Relaxed point defects in Al3N7Ti8 (R-3m)

Each is one defect in a periodic cell, named by the atoms that it adds and removes. Nearby atoms may have rearranged, and its site needn't be the most stable one. Unless it was free, the lattice is the bulk crystal's, which may come from another functional.

One Al vacancy (Al26N63Ti72), relaxed in r2SCAN:
161
Lattice="4.4483 7.7047 0 4.4483 -7.7047 0 -1.4828 -16.2655 -25.7897" pbc="T T T"
Al 2.966 -18.834 -25.771
N 1.482 -14.554 -24.666
N 4.449 -14.554 -24.666
N 2.966 -11.985 -24.666
N 2.966 -22.154 -24.579
N 1.482 -19.69 -24.649
N 4.449 -19.69 -24.649
N 0.09 -17.174 -24.579
N 5.841 -17.173 -24.579
N 2.966 -17.121 -24.649
Ti -0.037 -15.431 -23.421
Ti 2.965 -15.424 -23.354
Ti 5.968 -15.431 -23.421
Ti 1.47 -12.834 -23.354
Ti 4.46 -12.834 -23.354
Ti 2.965 -10.23 -23.421
Ti 2.965 -20.536 -23.333
Ti 1.491 -17.983 -23.333
Ti 4.439 -17.983 -23.333
N 1.478 -16.261 -22.172
N 4.453 -16.261 -22.172
N 0.001 -13.703 -22.172
N 2.965 -13.697 -22.178
N 5.93 -13.704 -22.172
N 1.489 -11.127 -22.172
N 4.442 -11.127 -22.172
N 2.965 -8.561 -22.194
N 2.965 -18.834 -22.128
Ti 2.966 -17.114 -20.991
Ti 1.486 -14.551 -21.015
Ti 4.445 -14.551 -21.015
Ti 0.006 -11.989 -20.991
Ti 2.966 -11.989 -21.015
Ti 5.925 -11.989 -20.991
Ti 1.483 -9.417 -21.023
Ti 4.448 -9.417 -21.023
Ti 2.966 -6.849 -21.023
Al 2.965 -15.404 -18.767
Al 1.487 -12.844 -18.767
Al 4.444 -12.844 -18.767
Al 0.005 -10.27 -18.767
Al 2.966 -10.274 -18.773
Al 5.927 -10.27 -18.767
Al 1.482 -7.704 -18.773
Al 4.449 -7.704 -18.773
Al 2.966 -5.142 -18.767
Ti 2.966 -17.121 -16.525
Ti 1.482 -14.554 -16.522
Ti 4.449 -14.554 -16.522
Ti 0 -11.985 -16.525
Ti 2.966 -11.985 -16.522
Ti 5.931 -11.985 -16.525
Ti 1.483 -9.417 -16.522
Ti 4.448 -9.417 -16.522
Ti 2.966 -6.849 -16.522
N 2.966 -13.697 -15.367
N 1.483 -11.129 -15.367
N 4.448 -11.129 -15.367
N 0 -8.561 -15.367
N 2.965 -8.561 -15.367
N 5.931 -8.561 -15.367
N 1.483 -5.992 -15.367
N 4.448 -5.993 -15.367
N 2.965 -3.424 -15.368
Ti 2.966 -15.41 -14.16
Ti 1.482 -12.841 -14.16
Ti 4.449 -12.841 -14.159
Ti 0 -10.273 -14.159
Ti 2.966 -10.273 -14.159
Ti 5.931 -10.273 -14.16
Ti 1.483 -7.705 -14.159
Ti 4.448 -7.705 -14.159
Ti 2.966 -5.137 -14.16
N 2.966 -11.985 -12.895
N 1.483 -9.417 -12.895
N 4.448 -9.417 -12.895
N 0 -6.849 -12.895
N 2.965 -6.848 -12.895
N 5.931 -6.849 -12.895
N 1.483 -4.28 -12.895
N 4.448 -4.28 -12.895
N 2.966 -1.712 -12.895
Ti 4.448 -11.129 -11.63
Ti 2.966 -8.561 -11.631
Ti 5.931 -8.561 -11.631
Ti 1.483 -5.993 -11.63
Ti 4.448 -5.993 -11.631
Ti 7.414 -5.993 -11.63
Ti 2.965 -3.425 -11.631
Ti 5.932 -3.425 -11.63
Ti 4.448 -0.855 -11.63
N 4.448 -12.841 -10.422
N 2.966 -10.273 -10.422
N 5.931 -10.273 -10.422
N 1.483 -7.705 -10.422
N 4.448 -7.705 -10.423
N 7.414 -7.705 -10.422
N 2.965 -5.136 -10.422
N 5.931 -5.136 -10.422
N 4.448 -2.568 -10.422
Ti 4.448 -9.416 -9.268
Ti 2.966 -6.849 -9.268
Ti 5.931 -6.849 -9.268
Ti 1.483 -4.28 -9.265
Ti 4.448 -4.281 -9.267
Ti 7.413 -4.28 -9.265
Ti 2.965 -1.712 -9.267
Ti 5.932 -1.712 -9.267
Ti 4.448 0.856 -9.265
Al 4.448 -11.124 -7.023
Al 2.965 -8.561 -7.016
Al 5.932 -8.561 -7.017
Al 1.487 -5.995 -7.023
Al 4.448 -5.992 -7.017
Al 7.409 -5.995 -7.023
Al 2.97 -3.422 -7.023
Al 5.927 -3.422 -7.023
Al 4.448 -0.861 -7.023
Ti 4.448 -9.417 -4.767
Ti 2.966 -6.849 -4.767
Ti 5.931 -6.849 -4.767
Ti 1.489 -4.277 -4.798
Ti 4.448 -4.276 -4.775
Ti 7.408 -4.277 -4.798
Ti 2.969 -1.714 -4.775
Ti 5.927 -1.714 -4.775
Ti 4.448 0.849 -4.798
N 4.448 2.568 -3.662
N 4.448 -7.705 -3.595
N 2.972 -5.138 -3.618
N 5.925 -5.138 -3.618
N 1.484 -2.562 -3.618
N 4.448 -2.568 -3.612
N 7.413 -2.562 -3.618
N 2.961 -0.004 -3.618
N 5.936 -0.004 -3.618
Ti 2.974 1.717 -2.457
Ti 5.923 1.717 -2.456
Ti 4.449 4.271 -2.456
Ti 4.449 -6.035 -2.369
Ti 2.954 -3.431 -2.436
Ti 5.944 -3.431 -2.436
Ti 1.446 -0.835 -2.369
Ti 4.449 -0.842 -2.436
Ti 7.451 -0.835 -2.369
N 1.573 0.908 -1.21
N 7.324 0.908 -1.21
N 4.448 5.889 -1.21
N 4.448 -4.281 -1.124
N 2.965 -1.712 -1.124
N 5.931 -1.712 -1.124
N 4.448 0.855 -1.141
N 2.965 3.425 -1.141
N 5.932 3.425 -1.141
Al 2.995 -5.188 0
Al 1.453 -2.517 0
Al 2.906 0 0
Al 5.991 0 0
Al 1.453 2.517 0
Al 4.448 2.568 -0.019
Al 2.995 5.188 0
